Relaxed structures from a DFT study of a Ge dangling bond (backed by three Ge) near the interface of GeO2 on Ge(001)

They can include metastable forms and reference structures, such as a clean host or a free molecule. Learned potentials proposed many of the starting structures, and made any amorphous part.

A reaction's end (Ge124H8O64), relaxed in HSE06:
196
Lattice="11.3532 0 0 0 11.3532 0 0.4811 -0.3806 28.5721" pbc="T T T"
O 4.995 4.847 0.147
H 4.31 9.306 0.069
O 5.797 0.56 0.568
O 8.572 8.241 0.82
O 3.148 2.833 0.858
H 11.15 5.435 1.035
Ge 7.196 1.355 1.326
Ge 2.018 7.426 1.302
Ge 9.758 9.477 1.333
Ge 1.959 1.653 1.456
Ge 4.268 4.031 1.534
Ge 10.179 4.368 1.54
Ge 3.844 9.169 1.502
Ge 7.446 7.117 1.665
Ge 0.184 8.393 2.67
Ge 3.036 11.179 2.721
Ge 8.592 11.189 2.666
Ge 0.169 2.752 2.764
Ge 5.902 2.781 2.838
Ge 2.933 5.636 2.765
Ge 5.724 8.355 2.863
Ge 8.732 5.598 3.034
Ge 10.061 1.264 4.095
Ge 4.476 1.254 4.167
Ge 1.54 4.197 4.202
Ge 1.509 9.877 4.158
Ge 7.174 9.859 4.179
Ge 7.249 4.167 4.318
Ge 4.387 6.911 4.285
Ge 10.207 7.046 4.276
Ge 3.011 2.726 5.537
Ge 8.701 2.692 5.601
Ge 2.951 8.425 5.583
Ge 8.667 8.459 5.573
Ge 0.101 11.257 5.595
Ge 5.805 5.546 5.714
Ge 0.192 5.584 5.69
Ge 5.843 11.256 5.665
Ge 1.56 1.335 6.969
Ge 10.092 4.141 7.032
Ge 7.263 7.028 7.011
Ge 4.39 9.823 7.018
Ge 10.055 9.849 7.046
Ge 7.279 1.313 7.055
Ge 4.387 4.102 7.066
Ge 1.599 7.006 7.075
Ge 2.97 -0.087 8.395
Ge 0.171 2.735 8.436
Ge 8.661 5.585 8.409
Ge 5.834 8.423 8.437
Ge 11.488 8.414 8.444
Ge 8.667 -0.094 8.491
Ge 5.842 2.714 8.459
Ge 3.002 5.565 8.479
Ge 4.393 1.299 9.842
Ge 7.256 4.18 9.835
Ge 1.578 9.839 9.823
Ge 10.113 1.328 9.876
Ge 1.57 4.141 9.885
Ge 4.443 6.992 9.869
Ge 10.062 6.987 9.856
Ge 7.225 9.842 9.891
Ge 8.69 2.791 11.244
Ge 3.015 8.443 11.241
Ge 5.769 -0.107 11.291
Ge 11.536 -0.119 11.258
Ge 3.016 2.72 11.287
Ge 5.842 5.557 11.281
Ge 11.485 5.572 11.265
Ge 8.649 8.409 11.286
Ge 7.191 1.406 12.589
Ge 1.583 7.016 12.61
Ge 1.627 1.25 12.69
Ge 4.413 4.163 12.717
Ge 10.096 4.169 12.725
Ge 7.219 6.989 12.706
Ge 10.117 9.824 12.668
Ge 4.368 9.834 12.762
Ge 8.63 -0.021 13.897
Ge 0.238 2.699 14.04
Ge 5.826 2.743 14.146
Ge 2.959 5.612 14.054
Ge 8.677 5.633 14.122
Ge 5.762 8.367 14.143
Ge 11.581 8.404 14.084
Ge 2.966 -0.129 14.261
Ge 7.305 9.852 15.317
Ge 10.109 1.284 15.354
Ge 1.632 4.125 15.457
Ge 7.269 4.218 15.537
Ge 10.19 6.988 15.508
Ge 4.485 1.243 15.644
Ge 4.246 7.011 15.612
Ge 1.531 9.756 15.718
H 7.605 1.12 15.942
H 7.08 1.635 16.109
Ge 9.171 8.941 16.551
Ge 9.021 2.984 16.744
Ge 10.881 10.778 16.717
Ge 11.387 5.318 16.835
Ge 3.317 3.021 16.89
Ge 5.624 5.457 16.874
Ge 5.894 10.985 16.95
O 10.135 4.185 17.34
Ge 2.861 8.321 17.287
O 4.503 4.214 17.467
H 0.674 5.718 18.138
O 8.42 8.723 18.144
H 7.423 0.974 18.202
O 6.33 6.41 18.194
O 10.806 0.141 18.349
O 6.687 0.352 18.347
O 8.519 2.237 18.289
O 2.509 2.459 18.36
Ge 4.565 9.61 18.43
O 2.036 7.349 18.593
O 3.841 10.975 19.284
O 10.63 7.408 19.404
O 6.758 3.914 19.554
O 1.051 9.649 19.625
Ge 9.165 8.351 19.666
O 5.399 8.655 19.665
Ge 8.256 3.038 19.819
Ge 6.309 7.178 19.765
Ge 0.912 7.925 19.815
Ge 11.066 10.74 19.891
Ge 2.613 2.933 20.032
O 9.635 4.006 20.215
O 3.853 4.136 20.235
O 1.119 3.712 20.446
O 7.903 7.466 20.452
O 9.69 9.816 20.471
Ge 5.5 4.364 20.702
Ge 3.961 0.18 20.915
O 11.568 0.62 20.975
O 2.913 1.559 21.049
O 5.632 6.081 20.956
O 8.02 1.87 21.086
Ge 10.977 3.853 21.315
O 5.585 0.604 21.374
O 1.22 7.549 21.489
O 3.478 10.221 21.946
Ge 6.574 1.845 22.066
O 5.864 3.443 22.135
O 10.941 5.349 22.157
O 10.688 2.66 22.54
Ge 11.279 1.029 22.642
O 5.659 8.384 22.599
Ge 0.425 6.702 22.805
Ge 4.418 9.486 23.206
O 10.124 -0.089 23.253
O 3.388 2.886 23.641
O 10.431 7.517 23.614
O 1.322 0.981 23.683
O 7.011 1.487 23.699
O 7.69 6.402 23.716
Ge 6.103 7.154 23.784
O 1.705 6.265 23.909
O 4.663 6.127 23.993
H 3.918 3.573 24.056
O 3.24 8.614 24.151
O 5.052 10.795 24.169
Ge 6.583 0.091 24.639
Ge 2.096 2.244 24.604
Ge 9.22 6.703 24.612
Ge 3.186 6.928 24.579
O 7.944 10.353 24.624
Ge 9.549 -0.307 24.892
O 0.949 3.518 24.896
O 10.021 5.239 25.136
O 6.031 8.211 25.183
O 10.461 9.764 25.617
H 9.54 0.973 25.703
O 2.789 1.535 26.038
Ge 11.219 4.3 25.994
O 8.717 7.612 26.028
O 6.436 0.667 26.282
O 3.076 6.685 26.306
Ge 7.086 8.006 26.536
O 1.686 10.22 26.485
O 10.364 3.009 26.816
Ge 11.537 9.454 26.922
O 0.482 7.746 26.965
Ge 2.657 0.166 27.088
O 0.84 5.107 27.21
O 6.394 6.607 27.303
Ge 1.733 6.612 27.447
O 6.885 9.45 27.494
O 4.2 10.792 27.459
Ge 5.937 10.94 27.545
O 8.095 4.332 27.692
Ge 9.346 3.222 28.232
O 1.79 0.656 28.52
Ge 6.939 5.412 28.455
O 10.835 9.919 28.456
O 8.618 1.651 28.563
